Relaxed crystal structures

MgCd2S3 (Cmc21), relaxed in r2SCANh:
{"group": "Cmc2_1", "cell": {"a": 12.323, "b": 7.116, "c": 6.663}, "sites": [["Mg", "4a", 0, 0.1645, 0], ["Cd", "8b", 0.1652, 0.3312, 0.4993], ["S", "4a", 0, 0.156, 0.3675], ["S", "8b", 0.1619, 0.3291, 0.8818]]}

Mg8Cd15GeS24 (P1), relaxed in r2SCANh:
{"group": "P1", "cell": {"a": 9.759, "b": 12.35, "c": 9.754, "alpha": 90.14, "beta": 94.13, "gamma": 89.99}, "sites": [["Mg", "1a", 0.5825, 0, 0.418], ["Mg", "1a", 0.1681, 0.0004, 0.3322], ["Mg", "1a", 0.3335, 0.4997, 0.6697], ["Mg", "1a", 0.9216, 0.4989, 0.5812], ["Mg", "1a", 0.0823, -0.0002, 0.9182], ["Mg", "1a", 0.6677, 0.0007, 0.8319], ["Mg", "1a", 0.8317, 0.4976, 0.1702], ["Mg", "1a", 0.4152, 0.4975, 0.0863], ["Ge", "1a", 0.672, 0.6636, 0.8394], ["Cd", "1a", 0.8341, 0.8345, 0.1658], ["Cd", "1a", 0.9192, 0.8371, 0.5814], ["Cd", "1a", 0.5857, 0.6649, 0.4179], ["Cd", "1a", 0.4169, 0.1646, 0.0846], ["Cd", "1a", 0.5852, 0.3343, 0.4168], ["Cd", "1a", 0.6662, 0.333, 0.8355], ["Cd", "1a", 0.335, 0.165, 0.6668], ["Cd", "1a", 0.1647, 0.6643, 0.3339], ["Cd", "1a", 0.3349, 0.8351, 0.6674], ["Cd", "1a", 0.414, 0.8348, 0.0878], ["Cd", "1a", 0.0856, 0.6647, 0.9154], ["Cd", "1a", 0.9157, 0.1654, 0.5865], ["Cd", "1a", 0.0849, 0.3341, 0.9172], ["Cd", "1a", 0.1661, 0.3327, 0.3365], ["Cd", "1a", 0.8349, 0.1644, 0.1669], ["S", "1a", 0.8938, -0.0002, 0.7382], ["S", "1a", 0.9878, -0.0008, 0.144], ["S", "1a", 0.4765, 0.6623, 0.6486], ["S", "1a", 0.1472, 0.8383, 0.4715], ["S", "1a", 0.7231, 0.8379, 0.3938], ["S", "1a", 0.903, 0.6635, 0.7161], ["S", "1a", 0.6403, 0.4923, 0.9952], ["S", "1a", 0.7382, 0.4995, 0.3962], ["S", "1a", 0.2234, 0.1614, 0.8944], ["S", "1a", 0.8942, 0.3388, 0.7243], ["S", "1a", 0.4736, 0.3377, 0.6447], ["S", "1a", 0.6445, 0.161, 0.974], ["S", "1a", 0.3936, 0.0009, 0.239], ["S", "1a", 0.488, -0.0002, 0.6438], ["S", "1a", 0.9712, 0.6606, 0.1425], ["S", "1a", 0.6409, 0.8415, 0.9752], ["S", "1a", 0.2235, 0.8381, 0.895], ["S", "1a", 0.3942, 0.6613, 0.2251], ["S", "1a", 0.1469, 0.4992, 0.4874], ["S", "1a", 0.2381, 0.4991, 0.8952], ["S", "1a", 0.7237, 0.1615, 0.3949], ["S", "1a", 0.393, 0.3358, 0.2258], ["S", "1a", 0.9739, 0.3368, 0.1452], ["S", "1a", 0.1432, 0.1608, 0.4752]]}

SrMg8Cd15S24 (P1), relaxed in r2SCANh:
{"group": "P1", "cell": {"a": 9.79, "b": 12.407, "c": 9.787, "alpha": 89.99, "beta": 94.11, "gamma": 89.99}, "sites": [["Mg", "1a", 0.5825, 0, 0.418], ["Mg", "1a", 0.1672, 0.0027, 0.3307], ["Mg", "1a", 0.327, 0.4981, 0.6605], ["Mg", "1a", 0.9234, 0.4971, 0.5759], ["Mg", "1a", 0.0814, 0, 0.9158], ["Mg", "1a", 0.6664, 0.0045, 0.8319], ["Mg", "1a", 0.8341, 0.4946, 0.1737], ["Mg", "1a", 0.4139, 0.4932, 0.0849], ["Sr", "1a", 0.6777, 0.6653, 0.8418], ["Cd", "1a", 0.8369, 0.8388, 0.1721], ["Cd", "1a", 0.9207, 0.8372, 0.579], ["Cd", "1a", 0.5787, 0.6643, 0.4089], ["Cd", "1a", 0.4162, 0.1643, 0.0826], ["Cd", "1a", 0.5852, 0.3335, 0.4153], ["Cd", "1a", 0.6647, 0.3324, 0.8327], ["Cd", "1a", 0.336, 0.1646, 0.6662], ["Cd", "1a", 0.1627, 0.6638, 0.3282], ["Cd", "1a", 0.33, 0.8352, 0.6602], ["Cd", "1a", 0.4117, 0.84, 0.0877], ["Cd", "1a", 0.0955, 0.6642, 0.9153], ["Cd", "1a", 0.9142, 0.1649, 0.5859], ["Cd", "1a", 0.084, 0.3335, 0.914], ["Cd", "1a", 0.1655, 0.3276, 0.3329], ["Cd", "1a", 0.8331, 0.1647, 0.1644], ["S", "1a", 0.8922, -0.0013, 0.7365], ["S", "1a", 0.9892, 0.0018, 0.1423], ["S", "1a", 0.4603, 0.661, 0.6312], ["S", "1a", 0.1442, 0.8385, 0.4632], ["S", "1a", 0.721, 0.8366, 0.3964], ["S", "1a", 0.9231, 0.6614, 0.7086], ["S", "1a", 0.6413, 0.4819, 1.0042], ["S", "1a", 0.7356, 0.5, 0.3965], ["S", "1a", 0.2229, 0.1612, 0.8927], ["S", "1a", 0.893, 0.3387, 0.7218], ["S", "1a", 0.4725, 0.3377, 0.6423], ["S", "1a", 0.6433, 0.1632, 0.9725], ["S", "1a", 0.3926, 0.0034, 0.2406], ["S", "1a", 0.487, -0.0009, 0.6431], ["S", "1a", 0.966, 0.6612, 0.1353], ["S", "1a", 0.6414, 0.8565, 0.9885], ["S", "1a", 0.2249, 0.8401, 0.892], ["S", "1a", 0.3899, 0.6613, 0.2145], ["S", "1a", 0.1439, 0.4959, 0.4762], ["S", "1a", 0.2404, 0.496, 0.8911], ["S", "1a", 0.7239, 0.1611, 0.3934], ["S", "1a", 0.3924, 0.3333, 0.2258], ["S", "1a", 0.9749, 0.335, 0.1425], ["S", "1a", 0.1422, 0.1598, 0.4769]]}

Mg8Cd15SiS24 (P1), relaxed in r2SCANh:
{"group": "P1", "cell": {"a": 9.718, "b": 12.306, "c": 9.779, "alpha": 91.57, "beta": 94.33, "gamma": 89.69}, "sites": [["Mg", "1a", 0.5825, 0, 0.418], ["Mg", "1a", 0.1713, -0.0021, 0.3332], ["Mg", "1a", 0.3446, 0.5034, 0.685], ["Mg", "1a", 0.9211, 0.5049, 0.6028], ["Mg", "1a", 0.0859, -0.0011, 0.9235], ["Mg", "1a", 0.6703, -0.0083, 0.8307], ["Mg", "1a", 0.8316, 0.4887, 0.1855], ["Mg", "1a", 0.408, 0.4897, 0.1018], ["Si", "1a", 0.678, 0.6519, 0.8375], ["Cd", "1a", 0.8348, 0.8272, 0.1605], ["Cd", "1a", 0.9201, 0.8444, 0.5772], ["Cd", "1a", 0.5911, 0.6649, 0.4227], ["Cd", "1a", 0.4202, 0.1644, 0.0941], ["Cd", "1a", 0.5866, 0.3358, 0.4247], ["Cd", "1a", 0.6664, 0.3276, 0.8513], ["Cd", "1a", 0.3375, 0.1662, 0.6751], ["Cd", "1a", 0.1641, 0.6607, 0.3401], ["Cd", "1a", 0.3376, 0.8362, 0.6705], ["Cd", "1a", 0.4204, 0.8239, 0.0846], ["Cd", "1a", 0.0786, 0.665, 0.9214], ["Cd", "1a", 0.9149, 0.1691, 0.5948], ["Cd", "1a", 0.087, 0.3334, 0.9293], ["Cd", "1a", 0.1627, 0.3328, 0.3597], ["Cd", "1a", 0.8354, 0.162, 0.1724], ["S", "1a", 0.8971, 0.0035, 0.7427], ["S", "1a", 0.9876, -0.007, 0.1464], ["S", "1a", 0.4952, 0.6678, 0.6623], ["S", "1a", 0.1503, 0.8388, 0.475], ["S", "1a", 0.7247, 0.8378, 0.3886], ["S", "1a", 0.8827, 0.6808, 0.7267], ["S", "1a", 0.633, 0.4633, 1.035], ["S", "1a", 0.7442, 0.4989, 0.414], ["S", "1a", 0.2269, 0.1603, 0.9019], ["S", "1a", 0.8945, 0.3428, 0.7382], ["S", "1a", 0.4778, 0.3375, 0.6548], ["S", "1a", 0.6453, 0.1491, 0.98], ["S", "1a", 0.3966, -0.0056, 0.2355], ["S", "1a", 0.49, -0.0008, 0.644], ["S", "1a", 0.9711, 0.6519, 0.149], ["S", "1a", 0.6475, 0.8198, 0.9555], ["S", "1a", 0.2246, 0.8337, 0.8964], ["S", "1a", 0.3954, 0.6605, 0.2346], ["S", "1a", 0.1489, 0.5066, 0.508], ["S", "1a", 0.2364, 0.5008, 0.9035], ["S", "1a", 0.725, 0.1611, 0.4005], ["S", "1a", 0.385, 0.3318, 0.2442], ["S", "1a", 0.9808, 0.3312, 0.1588], ["S", "1a", 0.1434, 0.1573, 0.4848]]}

Mg7HgCd16S24 (Pm), relaxed in r2SCANh:
{"group": "Pm", "cell": {"a": 9.769, "b": 12.339, "c": 9.77, "beta": 93.74}, "sites": [["Mg", "1a", 0, 0, 0], ["Mg", "1a", 0.0859, 0, 0.4139], ["Mg", "1a", 0.4997, 0, 0.4993], ["Mg", "1a", 0.5856, 0, 0.9141], ["Mg", "1b", 0.2485, 0.5, 0.7472], ["Mg", "1b", 0.7531, 0.5, 0.25], ["Mg", "1b", 0.8356, 0.5, 0.6637], ["Hg", "1b", 0.3379, 0.5, 0.165], ["Cd", "2c", 0.0824, 0.3337, 0.4172], ["Cd", "2c", 0.2518, 0.1648, 0.7474], ["Cd", "2c", 0.3341, 0.1639, 0.1657], ["Cd", "2c", 0.5027, 0.3329, 0.5], ["Cd", "2c", 0.5845, 0.3333, 0.9155], ["Cd", "2c", 0.7519, 0.1649, 0.2472], ["Cd", "2c", 0.8335, 0.1637, 0.6656], ["Cd", "2c", 0.9994, 0.3343, 0.9948], ["S", "1a", 0.1793, 0, 0.1876], ["S", "1a", 0.2735, 0, 0.5934], ["S", "1a", 0.6784, 0, 0.6876], ["S", "1a", 0.7734, 0, 0.0934], ["S", "1b", 0.0234, 0.5, 0.8435], ["S", "1b", 0.4339, 0.5, 0.9281], ["S", "1b", 0.5316, 0.5, 0.3528], ["S", "1b", 0.9316, 0.5, 0.4383], ["S", "2c", 0.0231, 0.1611, 0.8575], ["S", "2c", 0.1884, 0.3322, 0.1871], ["S", "2c", 0.2731, 0.3373, 0.6079], ["S", "2c", 0.4441, 0.1616, 0.9371], ["S", "2c", 0.5234, 0.1617, 0.3581], ["S", "2c", 0.6965, 0.337, 0.6878], ["S", "2c", 0.7725, 0.338, 0.1086], ["S", "2c", 0.9434, 0.1609, 0.4373]]}

Mg8Cd15SnS24 (P1), relaxed in r2SCANh:
{"group": "P1", "cell": {"a": 9.8, "b": 12.353, "c": 9.784, "alpha": 90.48, "beta": 93.97, "gamma": 89.97}, "sites": [["Mg", "1a", 0.5825, 0, 0.418], ["Mg", "1a", 0.1683, 0.0013, 0.3297], ["Mg", "1a", 0.3289, 0.4983, 0.666], ["Mg", "1a", 0.9231, 0.4991, 0.5833], ["Mg", "1a", 0.082, 0.0001, 0.9176], ["Mg", "1a", 0.6678, -0.0017, 0.8308], ["Mg", "1a", 0.8357, 0.4942, 0.1786], ["Mg", "1a", 0.4127, 0.4927, 0.0893], ["Sn", "1a", 0.6721, 0.6532, 0.8348], ["Cd", "1a", 0.8376, 0.8332, 0.1675], ["Cd", "1a", 0.9189, 0.8394, 0.578], ["Cd", "1a", 0.5819, 0.6648, 0.4122], ["Cd", "1a", 0.4167, 0.1638, 0.0847], ["Cd", "1a", 0.5856, 0.3342, 0.4186], ["Cd", "1a", 0.6658, 0.3297, 0.8388], ["Cd", "1a", 0.3365, 0.1653, 0.668], ["Cd", "1a", 0.1659, 0.6631, 0.3348], ["Cd", "1a", 0.3286, 0.8379, 0.6633], ["Cd", "1a", 0.4161, 0.8353, 0.0861], ["Cd", "1a", 0.093, 0.6649, 0.919], ["Cd", "1a", 0.9153, 0.1661, 0.5875], ["Cd", "1a", 0.0846, 0.3337, 0.9178], ["Cd", "1a", 0.1652, 0.328, 0.3374], ["Cd", "1a", 0.8331, 0.1634, 0.1669], ["S", "1a", 0.8938, 0.0005, 0.7381], ["S", "1a", 0.9879, -0.001, 0.1432], ["S", "1a", 0.4606, 0.6635, 0.6341], ["S", "1a", 0.1446, 0.8399, 0.4665], ["S", "1a", 0.7223, 0.8372, 0.393], ["S", "1a", 0.9189, 0.6668, 0.7144], ["S", "1a", 0.641, 0.4789, 1.013], ["S", "1a", 0.7379, 0.5002, 0.4022], ["S", "1a", 0.224, 0.1612, 0.895], ["S", "1a", 0.8934, 0.3398, 0.7269], ["S", "1a", 0.475, 0.3381, 0.6472], ["S", "1a", 0.6439, 0.1573, 0.9749], ["S", "1a", 0.3947, 0.0006, 0.2391], ["S", "1a", 0.4882, -0.0007, 0.6437], ["S", "1a", 0.9722, 0.6582, 0.1426], ["S", "1a", 0.6448, 0.8399, 0.9764], ["S", "1a", 0.2259, 0.8398, 0.8951], ["S", "1a", 0.3921, 0.6611, 0.2202], ["S", "1a", 0.1444, 0.4966, 0.4842], ["S", "1a", 0.2404, 0.4969, 0.8952], ["S", "1a", 0.7245, 0.1613, 0.396], ["S", "1a", 0.3922, 0.3329, 0.2304], ["S", "1a", 0.9758, 0.3337, 0.1465], ["S", "1a", 0.1435, 0.159, 0.4787]]}

Mg8Cd15ZnS24 (P1), relaxed in r2SCANh:
{"group": "P1", "cell": {"a": 9.716, "b": 12.274, "c": 9.716, "alpha": 90.01, "beta": 93.73, "gamma": 90.01}, "sites": [["Mg", "1a", 0.5825, 0, 0.418], ["Mg", "1a", 0.1685, -0.0015, 0.3335], ["Mg", "1a", 0.3365, 0.5025, 0.6722], ["Mg", "1a", 0.9162, 0.5022, 0.5857], ["Mg", "1a", 0.0832, 0, 0.9194], ["Mg", "1a", 0.6685, -0.0021, 0.8331], ["Mg", "1a", 0.8304, 0.5027, 0.1649], ["Mg", "1a", 0.4208, 0.5039, 0.0815], ["Zn", "1a", 0.6658, 0.6659, 0.8351], ["Cd", "1a", 0.8322, 0.8333, 0.1625], ["Cd", "1a", 0.9145, 0.8333, 0.5883], ["Cd", "1a", 0.5877, 0.6658, 0.4232], ["Cd", "1a", 0.4169, 0.1657, 0.0863], ["Cd", "1a", 0.585, 0.3359, 0.4169], ["Cd", "1a", 0.6668, 0.3381, 0.8366], ["Cd", "1a", 0.3345, 0.1656, 0.6663], ["Cd", "1a", 0.1672, 0.6662, 0.3371], ["Cd", "1a", 0.3391, 0.833, 0.6697], ["Cd", "1a", 0.4194, 0.8318, 0.0834], ["Cd", "1a", 0.0792, 0.6657, 0.9151], ["Cd", "1a", 0.9171, 0.1655, 0.5849], ["Cd", "1a", 0.0858, 0.3358, 0.9175], ["Cd", "1a", 0.1667, 0.3388, 0.3362], ["Cd", "1a", 0.8359, 0.1656, 0.1669], ["S", "1a", 0.8953, 0.0005, 0.7395], ["S", "1a", 0.9876, -0.0011, 0.1455], ["S", "1a", 0.4866, 0.6623, 0.6582], ["S", "1a", 0.1457, 0.8378, 0.4794], ["S", "1a", 0.7252, 0.8388, 0.394], ["S", "1a", 0.8793, 0.6622, 0.7312], ["S", "1a", 0.6459, 0.5117, 0.9793], ["S", "1a", 0.7399, 0.5005, 0.3938], ["S", "1a", 0.2242, 0.1623, 0.8958], ["S", "1a", 0.8955, 0.3386, 0.7247], ["S", "1a", 0.4741, 0.3389, 0.6459], ["S", "1a", 0.6455, 0.1622, 0.9735], ["S", "1a", 0.3953, -0.0018, 0.2369], ["S", "1a", 0.4888, 0.0003, 0.645], ["S", "1a", 0.9758, 0.6624, 0.1474], ["S", "1a", 0.6461, 0.8279, 0.9645], ["S", "1a", 0.2233, 0.837, 0.8961], ["S", "1a", 0.3977, 0.6623, 0.2296], ["S", "1a", 0.1456, 0.5027, 0.4943], ["S", "1a", 0.2377, 0.5025, 0.8963], ["S", "1a", 0.7236, 0.1624, 0.3953], ["S", "1a", 0.3959, 0.3408, 0.2226], ["S", "1a", 0.9729, 0.3401, 0.1457], ["S", "1a", 0.1457, 0.163, 0.472]]}

PbMg8Cd15S24 (P1), relaxed in r2SCANh:
{"group": "P1", "cell": {"a": 9.797, "b": 12.382, "c": 9.789, "alpha": 90.01, "beta": 93.9, "gamma": 89.99}, "sites": [["Mg", "1a", 0.5825, 0, 0.418], ["Mg", "1a", 0.1673, 0.0026, 0.3305], ["Mg", "1a", 0.3262, 0.497, 0.6621], ["Mg", "1a", 0.922, 0.4972, 0.5778], ["Mg", "1a", 0.0816, 0.0002, 0.9164], ["Mg", "1a", 0.6672, 0.0032, 0.8318], ["Mg", "1a", 0.8354, 0.4963, 0.1737], ["Mg", "1a", 0.4143, 0.4943, 0.0847], ["Pb", "1a", 0.6701, 0.6645, 0.8346], ["Cd", "1a", 0.8386, 0.8366, 0.1715], ["Cd", "1a", 0.9191, 0.8373, 0.5803], ["Cd", "1a", 0.5804, 0.6646, 0.4082], ["Cd", "1a", 0.4162, 0.1645, 0.083], ["Cd", "1a", 0.5851, 0.3338, 0.4155], ["Cd", "1a", 0.6654, 0.3326, 0.8334], ["Cd", "1a", 0.3362, 0.1648, 0.6663], ["Cd", "1a", 0.1656, 0.6638, 0.3327], ["Cd", "1a", 0.3286, 0.8371, 0.6613], ["Cd", "1a", 0.4125, 0.839, 0.0872], ["Cd", "1a", 0.0939, 0.6644, 0.9179], ["Cd", "1a", 0.9149, 0.165, 0.5855], ["Cd", "1a", 0.0841, 0.3336, 0.9148], ["Cd", "1a", 0.1655, 0.3283, 0.3328], ["Cd", "1a", 0.8329, 0.1646, 0.1648], ["S", "1a", 0.8931, -0.0007, 0.7373], ["S", "1a", 0.9891, 0.0015, 0.1429], ["S", "1a", 0.4557, 0.6615, 0.6274], ["S", "1a", 0.1435, 0.8394, 0.4653], ["S", "1a", 0.7219, 0.837, 0.3962], ["S", "1a", 0.9217, 0.6618, 0.7119], ["S", "1a", 0.6426, 0.4839, 1.0037], ["S", "1a", 0.7364, 0.5001, 0.3969], ["S", "1a", 0.2235, 0.1613, 0.8934], ["S", "1a", 0.8937, 0.3384, 0.7229], ["S", "1a", 0.4735, 0.3379, 0.6435], ["S", "1a", 0.6437, 0.1623, 0.9731], ["S", "1a", 0.3933, 0.0028, 0.2406], ["S", "1a", 0.4879, -0.0008, 0.6439], ["S", "1a", 0.971, 0.661, 0.1407], ["S", "1a", 0.6433, 0.8529, 0.9875], ["S", "1a", 0.2251, 0.8401, 0.8934], ["S", "1a", 0.391, 0.6614, 0.2159], ["S", "1a", 0.1433, 0.4954, 0.479], ["S", "1a", 0.2403, 0.4965, 0.8924], ["S", "1a", 0.7242, 0.1613, 0.3942], ["S", "1a", 0.3932, 0.3341, 0.226], ["S", "1a", 0.9748, 0.3353, 0.1433], ["S", "1a", 0.1433, 0.16, 0.477]]}

Mg8Cd15SnS24 (P1), no spin, relaxed in r2SCANh:
{"group": "P1", "cell": {"a": 9.8, "b": 12.352, "c": 9.784, "alpha": 90.48, "beta": 93.98, "gamma": 89.97}, "sites": [["Mg", "1a", 0.5825, 0, 0.418], ["Mg", "1a", 0.1683, 0.0013, 0.3296], ["Mg", "1a", 0.3289, 0.4982, 0.6661], ["Mg", "1a", 0.9231, 0.4992, 0.5833], ["Mg", "1a", 0.082, 0.0001, 0.9176], ["Mg", "1a", 0.6678, -0.0018, 0.8309], ["Mg", "1a", 0.8356, 0.4942, 0.1786], ["Mg", "1a", 0.4126, 0.4927, 0.0894], ["Sn", "1a", 0.6723, 0.6532, 0.8348], ["Cd", "1a", 0.8375, 0.8332, 0.1675], ["Cd", "1a", 0.919, 0.8395, 0.5779], ["Cd", "1a", 0.5818, 0.6648, 0.4123], ["Cd", "1a", 0.4167, 0.1639, 0.0847], ["Cd", "1a", 0.5856, 0.3342, 0.4186], ["Cd", "1a", 0.6657, 0.3298, 0.8388], ["Cd", "1a", 0.3365, 0.1652, 0.668], ["Cd", "1a", 0.1658, 0.663, 0.3348], ["Cd", "1a", 0.3286, 0.8379, 0.6633], ["Cd", "1a", 0.4161, 0.8353, 0.0862], ["Cd", "1a", 0.093, 0.6649, 0.919], ["Cd", "1a", 0.9152, 0.1662, 0.5876], ["Cd", "1a", 0.0845, 0.3336, 0.9178], ["Cd", "1a", 0.1651, 0.328, 0.3375], ["Cd", "1a", 0.8331, 0.1633, 0.1669], ["S", "1a", 0.8938, 0.0005, 0.7382], ["S", "1a", 0.9879, -0.001, 0.1432], ["S", "1a", 0.4607, 0.6635, 0.6343], ["S", "1a", 0.1447, 0.8399, 0.4664], ["S", "1a", 0.7223, 0.8372, 0.393], ["S", "1a", 0.9191, 0.667, 0.7142], ["S", "1a", 0.6409, 0.4789, 1.013], ["S", "1a", 0.7379, 0.5002, 0.4022], ["S", "1a", 0.224, 0.1612, 0.895], ["S", "1a", 0.8933, 0.3399, 0.7269], ["S", "1a", 0.4749, 0.338, 0.6472], ["S", "1a", 0.6439, 0.1573, 0.9748], ["S", "1a", 0.3947, 0.0006, 0.2391], ["S", "1a", 0.4882, -0.0007, 0.6437], ["S", "1a", 0.9722, 0.6581, 0.1425], ["S", "1a", 0.6447, 0.8399, 0.9764], ["S", "1a", 0.226, 0.8398, 0.8952], ["S", "1a", 0.3921, 0.6611, 0.2203], ["S", "1a", 0.1445, 0.4966, 0.4842], ["S", "1a", 0.2404, 0.4969, 0.8952], ["S", "1a", 0.7245, 0.1613, 0.3961], ["S", "1a", 0.3921, 0.3328, 0.2305], ["S", "1a", 0.9757, 0.3336, 0.1466], ["S", "1a", 0.1434, 0.1589, 0.4787]]}
